Relaxed point defects in Ca2Bi10O17 (P1)

Each is one defect in a periodic cell, named by the atoms that it adds and removes. Nearby atoms may have rearranged, and its site needn't be the most stable one. Unless it was free, the lattice is the bulk crystal's, which may come from another functional.

One interstitial Ga atom (Bi30Ca6GaO51, charge +3), loosely relaxed in r2SCAN+rVV10:
88
Lattice="9.9387 -5.7323 0.0359 2.6746 6.1172 9.3609 0.6345 -8.1273 9.5864" pbc="T T T"
O 1.778 -1.265 0.787
O 6.923 -3.964 0.943
O 9.673 -4.978 2.114
Bi 7.568 -4.175 2.902
Bi 1.501 -1.015 2.903
Bi 3.56 -4.116 3.249
Bi 5.381 -0.948 3.349
O 5.802 -2.974 3.534
O 3.423 -1.646 3.696
O 1.326 -1.197 5.819
O 9.004 -8.053 5.924
Bi 2.998 0.218 6.035
Bi 5.698 -6.014 6.055
Bi 0.848 -3.467 6.111
Bi 8.073 -2.458 6.083
O 6.274 -1.317 6.243
Bi 2.272 3.553 6.277
Bi 9.474 -5.91 6.537
O 6.614 -4.013 6.613
Bi 6.824 0.884 6.589
Bi 7.324 -9.173 6.671
Bi 2.352 -6.73 6.731
Bi 4.642 -2.772 6.672
O 4.083 2.521 6.667
O 11.318 -4.341 6.816
O 8.69 -0.336 6.828
O 3.995 -5.192 7.085
O 6.952 -6.961 7.414
O 3.515 -0.954 7.64
O 8.865 -2.626 8.079
O 1.256 -3.591 8.184
Ga 9.982 -1.013 8.258
O 11.684 -1.886 8.36
O 6.023 0.837 8.476
O 9.702 -6.159 8.554
O 7.84 -9.313 8.662
O 5.011 -2.903 8.686
O 2.177 -6.751 8.788
Ca 10.832 -3.93 9.184
Ca 3.449 -4.443 9.371
Ca 12.518 0.259 9.354
Bi 4.795 2.741 9.357
Ca 6.165 -10.616 9.48
Bi 7.087 -3.631 9.515
Bi 9.779 -10.434 9.599
Ca 7.729 -7.206 9.639
Ca 4.749 -0.814 9.625
Bi 11.426 -7.191 9.762
Bi 4.058 -7.799 9.861
Bi 8.054 0.506 9.997
O 2.753 0.569 10.03
O 5.205 -5.77 10.233
O 9.974 -0.794 10.156
O 8.991 -4.235 10.4
O 6.946 -1.622 10.363
O 9.597 -8.469 10.491
O 6.631 2.453 10.573
O 1.718 -4.724 10.732
O 5.891 -8.786 10.848
O 3.333 -2.368 10.813
O 11.185 -3.383 11.629
O 10.719 -6.45 11.839
O 5.092 0.153 11.839
O 3.322 -7.29 11.864
O 7.794 -6.522 11.892
O 6.71 -3.891 11.915
O 4.157 2.759 11.937
Bi 10.585 -1.475 12.132
O 7.92 0.349 12.125
Bi 2.933 0.946 12.095
O 9.338 -10.524 12.305
Bi 5.609 -5.705 12.3
Bi 9.061 -4.769 12.348
Bi 1.607 -5.68 12.524
Bi 6.806 -1.604 12.491
Bi 9.503 -8.196 12.601
Bi 3.358 -2.475 12.886
O 8.836 -2.273 12.952
O 3.882 -4.487 13.05
O 11.387 -8.925 13.409
Bi 10.783 -6.543 15.717
Bi 6.247 -3.884 15.73
O 11.745 -4.551 15.832
O 6.839 -1.703 15.763
O 4.415 -2.867 16.048
O 9.083 -5.692 16.67
O 11.575 -7.484 17.38
O 6.793 -4.111 17.741

One interstitial Ga atom (Bi30Ca6GaO51, charge +1), loosely relaxed in r2SCAN+rVV10:
88
Lattice="9.9387 -5.7323 0.0359 2.6746 6.1172 9.3609 0.6345 -8.1273 9.5864" pbc="T T T"
O 7.252 -4.357 0.738
O 1.703 -1.236 0.85
O 9.766 -5.1 2.379
Bi 7.543 -4.351 2.804
Bi 3.732 -4.27 2.973
O 5.82 -2.998 2.974
Bi 1.542 -1.058 2.972
Bi 5.279 -1.002 3.15
O 3.442 -1.79 3.763
O 8.505 -0.175 5.926
O 9.328 -8.026 5.991
O 6.33 -1.419 5.986
Bi 2.785 0.576 5.999
Bi 5.57 -6.139 6.052
Bi 8.201 -2.442 6.085
O 3.472 2.707 6.136
Bi 1.248 -3.291 6.252
O 6.545 -4.055 6.37
Bi 7.809 -9.492 6.584
Bi 4.742 -2.847 6.577
Bi 6.496 0.721 6.563
O 9.717 -10.694 6.726
Bi 11.606 -1.78 6.738
Bi 9.477 -5.88 6.787
O 1.514 -1.125 6.801
O 3.928 -5.125 7.088
O 11.11 -4.236 7.158
O 6.89 -7.181 7.275
O 4.316 -0.022 7.271
O 8.654 -2.515 8.16
O 1.501 -3.499 8.346
O 7.904 -9.544 8.647
O 5.102 -2.774 8.59
O 6.739 0.509 8.57
O 2.477 3.823 8.583
O 1.768 -6.912 8.673
O 9.255 -6.095 8.803
Bi 4.601 2.902 9.329
Bi 9.976 -10.519 9.408
Ca 3.527 -4.272 9.402
Ca 10.884 -3.424 9.446
Ca 6.2 -10.969 9.458
Ca 7.527 -7.472 9.544
Bi 7.242 -3.771 9.472
Ca 4.873 -0.687 9.503
Bi 8.693 -0.286 9.588
Ca 12.156 0.187 9.566
Bi 3.917 -7.834 9.797
Bi 11.228 -7.001 9.792
O 5.16 -5.815 10.139
O 2.575 0.764 10.129
O 7.013 -1.784 10.292
O 9.656 -8.581 10.449
O 6.463 2.636 10.46
O 5.767 -8.844 10.627
O 9.103 -3.954 10.604
O 10.5 -1.292 10.648
O 1.847 -4.955 10.737
O 3.193 -2.256 10.661
O 7.703 -6.568 11.701
O 5.115 0.089 11.695
O 7.986 0.208 11.801
O 4.041 2.778 11.804
O 3.432 -7.436 11.913
O 10.626 -6.499 11.941
O 6.744 -3.956 11.851
Bi 5.672 -5.775 12.158
Bi 2.988 0.974 12.173
Bi 8.996 -4.818 12.441
Bi 6.781 -1.609 12.379
O 9.39 -10.695 12.491
Bi 9.405 -8.339 12.549
Bi 1.584 -5.705 12.601
O 11.068 -3.588 12.561
Bi 10.584 -1.573 12.724
Bi 3.155 -2.25 12.765
O 4.092 -4.165 13.005
O 11.331 -8.998 13.306
O 8.672 -2.312 13.278
Ga 4.882 -4.088 14.721
O 3.834 -2.68 15.455
Bi 10.706 -6.825 15.717
Bi 7.314 -3.654 15.731
O 6.657 -1.625 15.886
Bi 4.745 -0.618 16.025
O 9.184 -5.659 16.55
O 11.357 -7.93 17.343
O 6.747 -4.083 17.721

One interstitial Ga atom (Bi30Ca6GaO51, charge +2, atomic moments summing to 0.7 μB), loosely relaxed in r2SCAN+rVV10:
88
Lattice="9.9387 -5.7323 0.0359 2.6746 6.1172 9.3609 0.6345 -8.1273 9.5864" pbc="T T T"
O 7.479 -4.405 0.758
O 1.741 -1.239 0.89
O 9.784 -5.07 2.447
O 5.884 -2.947 2.551
Bi 7.627 -4.281 2.879
Bi 3.675 -4.244 2.859
Bi 1.573 -1.075 3.029
Bi 5.454 -1.023 3.173
O 3.604 -1.737 3.799
Bi 8.173 -2.493 5.827
Bi 5.559 -6.196 6.046
O 6.371 -3.976 5.969
Bi 2.827 0.663 6.002
Bi 0.759 -3.297 6.134
O 1.247 -1.09 6.225
O 8.856 -7.98 6.285
O 6.372 -1.443 6.338
O 3.806 2.726 6.419
Bi 4.581 -2.776 6.46
Bi 1.945 4.087 6.549
Bi 6.832 0.839 6.602
O 9.18 -10.679 6.726
Bi 2.16 -6.57 6.685
Bi 7.263 -9.33 6.801
Bi 9.437 -5.701 6.77
O 3.941 -5.115 7.068
O 11.117 -4.255 7.194
O 3.974 -0.373 7.338
O 6.492 -7.25 7.595
O 8.434 -2.611 7.941
O 1.386 -3.499 8.17
Ga 6.805 -1.821 8.415
O 5.172 -2.702 8.523
O 6.692 0.045 8.547
O 2.453 3.933 8.557
O 1.962 -6.801 8.72
O 7.778 -9.567 8.789
O 9.194 -5.971 8.808
Bi 4.513 3.013 9.137
Bi 9.941 -10.428 9.423
Ca 3.487 -4.205 9.385
Ca 10.879 -3.33 9.398
Ca 7.566 -7.525 9.631
Ca 4.493 -0.481 9.563
Ca 12.305 0.297 9.569
Ca 6.26 -10.966 9.718
Bi 9.007 -0.183 9.743
Bi 3.948 -7.731 9.813
Bi 11.167 -6.88 9.825
Bi 7.388 -4.378 10.001
O 2.579 0.895 10.205
O 5.061 -5.709 10.269
O 7.293 -1.978 10.255
O 6.371 2.484 10.266
O 9.684 -8.479 10.451
O 3.145 -2.17 10.616
O 5.775 -8.723 10.73
O 1.772 -4.837 10.734
O 10.639 -1.262 10.696
O 9.29 -3.942 10.823
O 7.681 -6.134 11.446
O 5.177 0.039 11.701
O 8.186 0.253 11.695
O 3.377 -7.288 11.899
O 10.712 -6.378 11.908
O 6.546 -3.851 12.006
O 4.186 2.69 12.15
Bi 5.512 -5.768 12.328
Bi 6.972 -1.572 12.331
Bi 2.991 0.912 12.279
O 9.382 -10.519 12.576
Bi 9.563 -8.241 12.617
Bi 1.712 -5.67 12.601
Bi 9.225 -4.659 12.745
Bi 3.442 -2.422 12.712
O 3.829 -4.462 12.785
Bi 10.837 -1.449 12.838
O 11.183 -3.611 12.907
O 8.862 -2.39 13.222
O 11.465 -8.786 13.395
O 9.182 -8.33 15.37
Bi 6.002 -3.826 15.487
O 4.18 -2.691 15.549
O 6.55 -1.616 15.53
Bi 10.826 -6.607 15.683
O 9.139 -5.963 16.851
O 11.724 -7.786 17.123
O 6.545 -3.962 17.517
